Relaxed surfaces of Rb3As2Ca8Si5Ba4 (P4/mmm)

Miller indices refer to the conventional cell with roughly a = 5.0 Å, c = 30.7 Å. A slab's termination, or an adsorbate's site, needn't be the most stable one. Unless it was free, the lattice is the bulk crystal's, which may come from another functional.

A (001) slab (4 As, 8 Ba, 16 Ca, 6 Rb and 10 Si atoms), relaxed in r2SCAN+rVV10:
44
Lattice="5.041 0 0 0 10.0819 0 0 0 46.337" pbc="T T F"
Rb 0 0 8.34
Rb 2.52 2.787 10.457
Rb 2.52 7.295 10.457
As 0 0 11.851
As 0 5.041 11.988
Ca 2.52 0 13.369
Ca 0 2.499 13.441
Ca 0 7.583 13.441
Ca 2.52 5.041 13.521
Si 2.52 2.493 15.17
Si 2.52 7.589 15.17
Ba 0 0 16.308
Ba 0 5.041 16.32
Ba 2.52 2.512 18.477
Ba 2.52 7.57 18.477
Si 0 0 19.631
Si 0 5.041 19.631
Ca 2.52 0 21.413
Ca 0 2.52 21.409
Ca 2.52 5.041 21.406
Ca 0 7.561 21.409
Si 2.52 2.52 23.168
Si 2.52 7.561 23.168
Ca 2.52 0 24.931
Ca 0 2.52 24.928
Ca 2.52 5.041 24.924
Ca 0 7.561 24.928
Si 0 0 26.706
Si 0 5.041 26.706
Ba 2.52 2.529 27.86
Ba 2.52 7.553 27.86
Ba 0 0 30.017
Ba 0 5.041 30.029
Si 2.52 2.548 31.167
Si 2.52 7.534 31.167
Ca 2.52 0 32.816
Ca 0 2.542 32.896
Ca 0 7.54 32.896
Ca 2.52 5.041 32.968
As 0 0 34.349
As 0 5.041 34.486
Rb 2.52 2.254 35.88
Rb 2.52 7.828 35.88
Rb 0 5.041 37.997

A (101) slab (6 As, 12 Ba, 24 Ca, 9 Rb and 15 Si atoms), relaxed in r2SCAN+rVV10 with the first 28 atoms held:
66
Lattice="5.041 0 0 0 30.8516 0 0 0 30.4607" pbc="T T F"
Ca 2.52 23.783 12.313
Ba 2.52 9.152 12.444
As 0 25.302 12.564
Ca 0 12.043 12.923
Si 2.52 13.778 13.211
Rb 0 29.204 13.211
Ca 0 15.514 13.498
As 0 2.255 13.857
Ba 2.52 18.405 13.977
Ca 2.52 3.774 14.108
Si 2.52 21.667 14.517
Ba 0 6.603 14.577
Ca 0 23.372 14.799
Si 0 9.876 15.119
Rb 2.52 26.21 15.27
Ca 2.52 11.631 15.41
Ca 2.52 15.102 15.985
Rb 2.52 0.523 16.125
Si 0 16.857 16.275
Ca 0 3.362 16.595
Ba 0 20.13 16.817
Si 2.52 5.066 16.877
Ca 2.52 22.96 17.286
Ba 2.52 8.328 17.418
As 0 24.478 17.538
Ca 0 11.219 17.896
Si 2.52 12.955 18.184
Rb 0 28.381 18.184
Rb 0 0.042 7.499
Ca 0 12.398 7.991
Si 2.52 14.233 8.23
Ca 0 15.776 8.45
As 0 2.997 8.932
Ca 2.52 4.212 8.934
Ba 2.52 19.113 9.201
Ca 0 23.609 9.591
Ba 0 7.415 9.766
Si 2.52 22.198 9.895
Si 0 10.536 10.385
Ca 2.52 12.216 10.388
Rb 2.52 26.916 10.446
Ca 2.52 15.73 10.914
Si 0 17.573 11.054
Rb 2.52 1.191 11.16
Ca 0 4.134 11.564
Si 2.52 5.86 11.673
Ba 0 20.866 11.982
Ca 0 14.644 18.513
Ba 2.52 17.647 18.789
As 0 1.566 19.078
Ca 2.52 3.047 19.13
Ba 0 5.9 19.42
Si 2.52 20.874 19.624
Ca 0 22.635 19.801
Si 0 9.165 20.197
Ca 2.52 10.952 20.373
Rb 2.52 25.535 20.653
Si 0 16.359 20.846
Rb 2.52 30.764 20.966
Ca 2.52 14.983 21.319
Si 2.52 4.657 21.54
Ba 0 19.47 21.552
Ca 0 3.251 21.858
Ba 2.52 7.717 22.169
Ca 2.52 22.448 22.531
As 0 23.579 22.464

A (113) slab (8 As, 16 Ba, 32 Ca, 12 Rb and 20 Si atoms), relaxed in r2SCAN+rVV10 with the first 39 atoms held:
88
Lattice="7.129 0 0 3.5645 32.2608 0 0 0 28.9817" pbc="T T F"
Si 7.129 3.269 12.025
Rb 7.129 25.065 12.127
Ba 3.564 4.345 12.403
Ca 1.782 9.745 12.411
Ca 5.347 9.745 12.411
Si 7.129 15.333 12.486
Ba 3.564 16.42 12.867
Ca 5.347 21.76 12.855
Ca 8.911 21.76 12.855
Rb 3.564 27.535 12.994
Ca 1.782 1.049 13.134
Ca 5.347 1.049 13.134
Ba 7.129 6.389 13.121
Si 3.564 7.476 13.503
Ca 1.782 13.064 13.578
Ca 5.347 13.064 13.578
Ba 7.129 18.463 13.585
Rb 7.129 30.004 13.862
Si 3.564 19.539 13.963
As 3.564 31.267 14.306
Si 7.129 10.814 14.676
As 7.129 22.621 15.046
Si 3.564 2.088 15.388
Rb 3.564 23.883 15.49
Ba 7.129 3.164 15.766
Ca 1.782 8.563 15.774
Ca 5.347 8.563 15.774
Si 3.564 14.151 15.849
Ba 7.129 15.238 16.23
Ca 5.347 20.578 16.218
Ca 8.911 20.578 16.218
Rb 7.129 26.353 16.357
Ba 3.564 5.208 16.484
Ca 5.347 32.128 16.497
Ca 8.911 32.128 16.497
Si 7.129 6.294 16.866
Ca 1.782 11.882 16.941
Ca 5.347 11.882 16.941
Ba 3.564 17.282 16.948
Si 7.129 13.19 8.247
Rb 3.564 26.167 8.563
As 7.129 25.234 8.733
Ba 7.129 5.595 8.975
Si 3.564 4.549 9.065
Ca 1.65 10.984 9.06
Ca 5.479 10.984 9.06
Rb 7.129 28.695 9.118
Ba 7.129 17.439 9.371
Ca 5.521 23.009 9.442
Ca 8.737 23.009 9.442
Si 3.564 16.654 9.674
Ca 1.885 2.303 9.772
Ca 5.244 2.303 9.772
Ba 3.564 7.541 9.975
Si 7.129 8.627 10.211
Ca 1.813 14.275 10.195
Ca 5.316 14.275 10.195
Ba 3.564 19.679 10.396
Si 7.129 20.703 10.623
Rb 3.564 31.034 10.689
As 3.564 0.179 10.934
Si 3.564 11.919 11.269
As 3.564 23.661 11.47
Rb 3.564 28.687 17.04
Si 7.129 18.419 17.491
As 7.129 30.159 17.791
Si 3.564 9.649 18.163
As 3.564 21.486 18.421
Rb 7.129 22.842 18.64
Si 7.129 0.846 18.744
Ba 3.564 1.959 18.994
Ca 1.819 7.283 19.144
Ca 5.31 7.283 19.144
Si 7.129 12.941 19.175
Ba 3.564 14.105 19.438
Ca 5.229 19.372 19.628
Ca 9.029 19.372 19.628
Si 3.564 5.004 19.751
Ca 5.175 30.753 19.827
Ca 9.083 30.753 19.827
Ba 7.129 3.967 19.872
Rb 3.564 25.026 20.166
Ca 1.701 10.735 20.269
Ca 5.428 10.735 20.269
Ba 7.129 16.074 20.35
Si 3.564 17.095 20.31
As 3.564 28.512 20.466
Rb 7.129 27.597 20.723

A (001) slab (2 As, 4 Ba, 8 Ca, 3 Rb and 5 Si atoms), relaxed in r2SCAN+rVV10 with the first 15 atoms held:
22
Lattice="5.041 0 0 0 5.041 0 0 0 43.7193" pbc="T T F"
Si 2.52 2.52 12.555
Ba 0 0 13.695
Ba 2.52 2.52 15.861
Si 0 0 17.013
Ca 2.52 0 18.792
Ca 0 2.52 18.792
Si 2.52 2.52 20.551
Ca 2.52 0 22.31
Ca 0 2.52 22.31
Si 0 0 24.089
Ba 2.52 2.52 25.24
Ba 0 0 27.407
Si 2.52 2.52 28.547
Ca 2.52 0 30.275
Ca 0 2.52 30.275
Rb 2.52 2.52 7.862
As 0 0 9.29
Ca 2.52 0 10.815
Ca 0 2.52 10.815
As 0 0 31.829
Rb 2.52 2.52 33.15
Rb 0 0 35.629

A (112) slab (6 As, 12 Ba, 24 Ca, 9 Rb and 15 Si atoms), relaxed in r2SCAN+rVV10 with the first 26 atoms held:
66
Lattice="7.129 0 0 0 31.2607 0 0 0 27.2138" pbc="T T F"
Si 0 9.747 11.516
Rb 0 26.273 11.726
Ca 1.782 3.318 11.84
Ca 5.347 3.318 11.84
Si 3.564 13.192 12.323
Rb 3.564 28.822 12.323
Ca 1.782 23.066 12.805
Ca 5.347 23.066 12.805
Rb 0 0.11 12.92
Si 0 16.636 13.129
As 3.564 1.413 13.225
Ba 3.564 17.758 13.392
Ca 1.782 11.072 13.657
Ca 5.347 11.072 13.657
Ba 0 19.867 13.886
Si 0 4.593 13.97
Si 3.564 20.977 14.146
Ba 3.564 5.704 14.23
Ca 1.782 14.498 14.459
Ca 5.347 14.498 14.459
Ba 0 7.813 14.724
As 0 24.158 14.891
Si 3.564 8.934 14.986
Rb 3.564 25.46 15.196
Ca 1.782 2.505 15.311
Ca 5.347 2.505 15.311
Rb 3.564 27.206 8.094
Rb 3.564 3.527 8.28
As 0 26.224 8.362
Rb 0 30.953 8.6
Ca 1.62 24.063 9.26
Ca 5.509 24.063 9.26
As 0 2.863 9.62
Ba 0 18.644 9.955
Si 3.564 17.624 10.139
Ca 1.697 11.869 10.296
Ca 5.432 11.869 10.296
Ba 3.564 20.747 10.522
Ba 0 6.232 10.553
Si 0 21.892 10.648
Si 3.564 5.597 10.986
Ca 1.821 15.415 10.993
Ca 5.308 15.415 10.993
As 3.564 24.853 11.258
Ba 3.564 8.615 11.423
Si 0 12.462 15.826
Rb 3.564 30.522 16.161
Ca 1.679 22.152 16.285
Ca 5.45 22.152 16.285
Rb 0 27.639 16.376
Si 3.564 15.79 16.559
Ba 0 16.916 16.648
As 0 0.636 16.819
Ca 1.751 10.227 17.131
Ca 5.378 10.227 17.131
Si 0 19.991 17.206
Ba 3.564 18.959 17.378
Si 3.564 3.688 17.512
Ba 0 4.858 17.599
Si 0 7.929 17.937
Ca 1.916 13.593 17.936
Ca 5.213 13.593 17.936
Ba 3.564 7.212 18.314
Ca 1.788 1.712 18.822
Ca 5.341 1.712 18.822
Si 3.564 11.464 18.977
